Relaxed structures: Fm-3m Al(111) on Immm LiC(101)

7 cells of Al(111) on 3 of LiC(101), with [1-21] along [010]; the film is strained by −1.2% and −2.2% in the plane and +1.6% along its normal. The learned potential PET-MAD placed the film on the substrate, for up to three pairs of terminations. DFT then relaxed up to 6 Å on each side of the interface, with the rest of the substrate held and the rest of the film rigid, and the same atoms of each slab alone.

The interface (Al42C42Li42), relaxed in r2SCAN+rVV10:
126
Lattice="2.8858 3.8507 0 -9.1502 3.8507 0 0 0 48" pbc="T T F"
Li -3.536 2.652 7.174
Li 0.476 2.652 7.174
Li -4.662 6.503 7.174
C -1.488 1.899 7.695
C -7.377 4.753 7.697
C -3.365 4.753 7.697
C 0.647 4.753 7.697
C -6.626 5.75 7.695
C -2.614 5.75 7.695
Li -0.165 0.128 8.409
Li -5.303 3.979 8.409
Li -1.291 3.979 8.409
Li -2.008 1.503 9.958
Li -7.147 5.354 9.958
Li -3.135 5.354 9.958
C 0.087 0.717 10.683
C -5.802 3.572 10.683
C -1.79 3.572 10.683
C 2.222 3.572 10.683
C -5.051 4.568 10.683
C -1.039 4.568 10.683
Li -3.701 2.777 11.392
Li 0.311 2.777 11.392
Li -4.828 6.627 11.392
Li -0.411 0.308 12.934
Li -5.549 4.159 12.934
Li -1.537 4.159 12.934
C -4.202 2.367 13.645
C -0.19 2.367 13.645
C -7.463 3.369 13.645
C -3.451 3.369 13.645
C 0.561 3.369 13.645
C -5.328 6.217 13.645
Li -2.104 1.577 14.355
Li -7.242 5.427 14.355
Li -3.23 5.427 14.355
Li -3.95 2.96 15.906
Li 0.062 2.96 15.906
Li -5.076 6.811 15.906
C -2.603 1.168 16.617
C -1.852 2.17 16.617
C -7.741 5.019 16.617
C -3.729 5.019 16.617
C -6.99 6.021 16.617
C -2.978 6.021 16.617
Li -0.505 0.378 17.328
Li -5.643 4.229 17.328
Li -1.631 4.229 17.328
Li -2.351 1.762 18.879
Li -7.489 5.613 18.879
Li -3.477 5.613 18.879
C -0.253 0.972 19.59
C -6.142 3.821 19.59
C -2.13 3.821 19.59
C 1.882 3.821 19.59
C -5.391 4.823 19.59
C -1.379 4.823 19.59
Li -4.044 3.031 20.301
Li -0.032 3.031 20.301
Li -5.17 6.881 20.301
Li -0.78 0.562 21.848
Li -5.917 4.431 21.845
Li -1.876 4.431 21.854
C -4.531 2.661 22.521
C -0.548 2.606 22.576
C -7.836 3.631 22.592
C 0.202 3.606 22.56
C -3.81 3.68 22.581
C -5.688 6.473 22.567
Li -3.545 5.745 23.242
Li -2.466 1.817 23.276
Li -7.618 5.692 23.293
Li -4.426 3.014 24.758
Li -0.41 3.204 24.837
Li -5.591 6.667 24.78
C -3.548 6.063 25.396
C -3.062 1.413 25.48
C 1.584 2.13 25.479
C -2.328 2.425 25.492
Li -2.041 4.456 26.303
C 0.958 2.078 26.573
Li -6.576 4.275 26.6
Li 1.529 4.404 26.571
C -3.916 5.794 26.572
Al 0.42 2.186 28.553
Al -4.029 5.502 28.582
Al -4.368 2.762 29.144
Al -2.119 1.072 29.206
Al -1.803 3.837 29.159
Al -6.18 7.158 29.202
Al -6.546 4.426 29.295
Al -1.161 2.345 31.483
Al -5.933 2.884 31.48
Al 1.346 3.437 31.466
Al -3.403 4.015 31.47
Al -8.142 4.573 31.513
Al -0.857 5.099 31.487
Al -5.564 5.668 31.516
Al -0.564 0.88 33.85
Al -2.766 2.53 33.85
Al -0.222 3.63 33.85
Al -4.968 4.18 33.85
Al -2.424 5.28 33.85
Al -7.17 5.83 33.85
Al -4.627 6.931 33.85
Al -2.146 1.063 36.182
Al 0.398 2.163 36.182
Al -4.348 2.713 36.182
Al -1.804 3.813 36.182
Al -6.55 4.364 36.182
Al -4.006 5.464 36.182
Al -6.208 7.114 36.182
Al -1.186 2.339 38.509
Al -5.932 2.889 38.509
Al 1.358 3.439 38.509
Al -3.388 3.989 38.509
Al -8.134 4.539 38.509
Al -0.844 5.089 38.509
Al -5.59 5.639 38.509
Al -0.572 0.872 40.853
Al -2.774 2.522 40.853
Al -0.23 3.622 40.853
Al -4.976 4.173 40.853
Al -2.432 5.273 40.853
Al -7.178 5.823 40.853
Al -4.634 6.923 40.853

The strained slab of Fm-3m Al(111) alone (Al42), relaxed in r2SCAN+rVV10:
42
Lattice="2.8858 3.8507 0 -9.1502 3.8507 0 0 0 25.6" pbc="T T F"
Al -2.18 1.091 6.964
Al 0.364 2.192 6.964
Al -4.382 2.742 6.964
Al -1.838 3.842 6.964
Al -6.584 4.392 6.964
Al -4.04 5.492 6.964
Al -6.242 7.143 6.964
Al -1.219 2.379 9.307
Al -5.965 2.929 9.307
Al 1.325 3.479 9.307
Al -3.421 4.029 9.307
Al -8.167 4.58 9.307
Al -0.877 5.13 9.307
Al -5.623 5.68 9.307
Al -0.608 0.911 11.633
Al -2.81 2.561 11.633
Al -0.266 3.661 11.633
Al -5.012 4.212 11.633
Al -2.468 5.312 11.633
Al -7.214 5.862 11.633
Al -4.67 6.962 11.633
Al -2.19 1.094 13.966
Al 0.354 2.194 13.966
Al -4.392 2.745 13.966
Al -1.848 3.845 13.966
Al -6.594 4.395 13.966
Al -4.05 5.495 13.966
Al -6.252 7.145 13.966
Al -1.229 2.37 16.292
Al -5.975 2.92 16.292
Al 1.314 3.47 16.292
Al -3.432 4.02 16.292
Al -8.178 4.57 16.292
Al -0.888 5.12 16.292
Al -5.633 5.671 16.292
Al -0.616 0.903 18.636
Al -2.818 2.554 18.636
Al -0.274 3.654 18.636
Al -5.02 4.204 18.636
Al -2.476 5.304 18.636
Al -7.222 5.854 18.636
Al -4.678 6.954 18.636
